Relaxed structures: SrLaIr4Ge4

In SrLaIr4Ge4, one Ge atom in 16 (site 1 of 2) was replaced by Si or As. All runs used one cell of 40 atoms, in which the atoms and the lattice relaxed.

SrLaIr4Ge4 (P4/mmm), relaxed in HSE06:
{"group": "P4/mmm", "cell": {"a": 4.191, "c": 10.613}, "sites": [["Ge", "2g", 0, 0, 0.3727], ["Ge", "2h", 0.5, 0.5, 0.1293], ["Ir", "4i", 0, 0.5, 0.2531], ["La", "1d", 0.5, 0.5, 0.5], ["Sr", "1a", 0, 0, 0]]}

Si substituting for Ge (site 1 of 2) in SrLaIr4Ge4 (P4/mmm), 1 in 16, relaxed in r2SCAN:
{"group": "I4mm", "cell": {"a": 8.396, "c": 21.3}, "sites": [["Ge", "2a", 0, 0, 0.3105], ["Ge", "2a", 0, 0, 0.6866], ["Ge", "2a", 0, 0, 0.8135], ["Ge", "4b", 0, 0.5, 0.1868], ["Ge", "4b", 0, 0.5, 0.3141], ["Ge", "8c", 0.2496, 0.2496, 0.4351], ["Ge", "8c", 0.2499, 0.2499, 0.065], ["Ir", "8d", 0, 0.2474, 0.1281], ["Ir", "8d", 0, 0.2485, 0.3728], ["Ir", "8d", 0, 0.2497, 0.8736], ["Ir", "8d", 0, 0.2503, 0.6267], ["La", "8c", 0.2491, 0.2491, 0.25], ["Si", "2a", 0, 0, 0.1818], ["Sr", "2a", 0, 0, 0.0002], ["Sr", "2a", 0, 0, 0.5003], ["Sr", "4b", 0, 0.5, 0.4999]]}

Si substituting for Ge (site 1 of 2) in SrLaIr4Ge4 (P4/mmm), 1 in 16, relaxed in PBEsol:
{"group": "I4mm", "cell": {"a": 8.335, "c": 21.122}, "sites": [["Ge", "2a", 0, 0, 0.3091], ["Ge", "2a", 0, 0, 0.6877], ["Ge", "2a", 0, 0, 0.8124], ["Ge", "4b", 0, 0.5, 0.1879], ["Ge", "4b", 0, 0.5, 0.3131], ["Ge", "8c", 0.2496, 0.2496, 0.4362], ["Ge", "8c", 0.2498, 0.2498, 0.0639], ["Ir", "8d", 0, 0.2476, 0.1281], ["Ir", "8d", 0, 0.2483, 0.3728], ["Ir", "8d", 0, 0.2497, 0.8736], ["Ir", "8d", 0, 0.2503, 0.6267], ["La", "8c", 0.2492, 0.2492, 0.25], ["Si", "2a", 0, 0, 0.1831], ["Sr", "2a", 0, 0, 0.0002], ["Sr", "2a", 0, 0, 0.5004], ["Sr", "4b", 0, 0.5, 0.4998]]}

Si substituting for Ge (site 1 of 2) in SrLaIr4Ge4 (P4/mmm), 1 in 16, relaxed in HSE06:
{"group": "I4mm", "cell": {"a": 8.371, "c": 21.201}, "sites": [["Ge", "2a", 0, 0, 0.3107], ["Ge", "2a", 0, 0, 0.6867], ["Ge", "2a", 0, 0, 0.8134], ["Ge", "4b", 0, 0.5, 0.187], ["Ge", "4b", 0, 0.5, 0.314], ["Ge", "8c", 0.2497, 0.2497, 0.4353], ["Ge", "8c", 0.2499, 0.2499, 0.0648], ["Ir", "8d", 0, 0.2474, 0.128], ["Ir", "8d", 0, 0.2487, 0.373], ["Ir", "8d", 0, 0.2497, 0.8736], ["Ir", "8d", 0, 0.2503, 0.6267], ["La", "8c", 0.2489, 0.2489, 0.25], ["Si", "2a", 0, 0, 0.1818], ["Sr", "2a", 0, 0, 0.0002], ["Sr", "2a", 0, 0, 0.5003], ["Sr", "4b", 0, 0.5, 0.4998]]}

As substituting for Ge (site 1 of 2) in SrLaIr4Ge4 (P4/mmm), 1 in 16, relaxed in r2SCAN:
{"group": "I4mm", "cell": {"a": 8.393, "c": 21.393}, "sites": [["As", "2a", 0, 0, 0.1863], ["Ge", "2a", 0, 0, 0.3169], ["Ge", "2a", 0, 0, 0.6868], ["Ge", "2a", 0, 0, 0.8132], ["Ge", "4b", 0, 0.5, 0.1862], ["Ge", "4b", 0, 0.5, 0.3134], ["Ge", "8c", 0.2492, 0.2492, 0.5642], ["Ge", "8c", 0.2493, 0.2493, 0.9354], ["Ir", "8d", 0, 0.2489, 0.126], ["Ir", "8d", 0, 0.25, 0.8731], ["Ir", "8d", 0, 0.2501, 0.6268], ["Ir", "8d", 0, 0.2514, 0.3742], ["La", "8c", 0.2494, 0.2494, 0.25], ["Sr", "2a", 0, 0, 0.4995], ["Sr", "2a", 0, 0, 0.9997], ["Sr", "4b", 0, 0.5, 0.0001]]}

As substituting for Ge (site 1 of 2) in SrLaIr4Ge4 (P4/mmm), 1 in 16, relaxed in PBEsol:
{"group": "I4mm", "cell": {"a": 8.332, "c": 21.218}, "sites": [["As", "2a", 0, 0, 0.1873], ["Ge", "2a", 0, 0, 0.3152], ["Ge", "2a", 0, 0, 0.6878], ["Ge", "2a", 0, 0, 0.8121], ["Ge", "4b", 0, 0.5, 0.1873], ["Ge", "4b", 0, 0.5, 0.3124], ["Ge", "8c", 0.2493, 0.2493, 0.5632], ["Ge", "8c", 0.2494, 0.2494, 0.9364], ["Ir", "8d", 0, 0.2489, 0.1262], ["Ir", "8d", 0, 0.2499, 0.8731], ["Ir", "8d", 0, 0.2501, 0.6267], ["Ir", "8d", 0, 0.2512, 0.374], ["La", "8c", 0.2496, 0.2496, 0.25], ["Sr", "2a", 0, 0, 0.4995], ["Sr", "2a", 0, 0, 0.9998], ["Sr", "4b", 0, 0.5, 0.0001]]}

As substituting for Ge (site 1 of 2) in SrLaIr4Ge4 (P4/mmm), 1 in 16, relaxed in HSE06:
{"group": "I4mm", "cell": {"a": 8.369, "c": 21.274}, "sites": [["As", "2a", 0, 0, 0.1867], ["Ge", "2a", 0, 0, 0.3161], ["Ge", "2a", 0, 0, 0.6869], ["Ge", "2a", 0, 0, 0.8132], ["Ge", "4b", 0, 0.5, 0.1863], ["Ge", "4b", 0, 0.5, 0.3133], ["Ge", "8c", 0.2494, 0.2494, 0.564], ["Ge", "8c", 0.2495, 0.2495, 0.9355], ["Ir", "8d", 0, 0.2485, 0.1262], ["Ir", "8d", 0, 0.25, 0.8733], ["Ir", "8d", 0, 0.2501, 0.6266], ["Ir", "8d", 0, 0.2511, 0.374], ["La", "8c", 0.2496, 0.2496, 0.25], ["Sr", "2a", 0, 0, 0.4995], ["Sr", "2a", 0, 0, 0.9997], ["Sr", "4b", 0, 0.5, 0.0002]]}
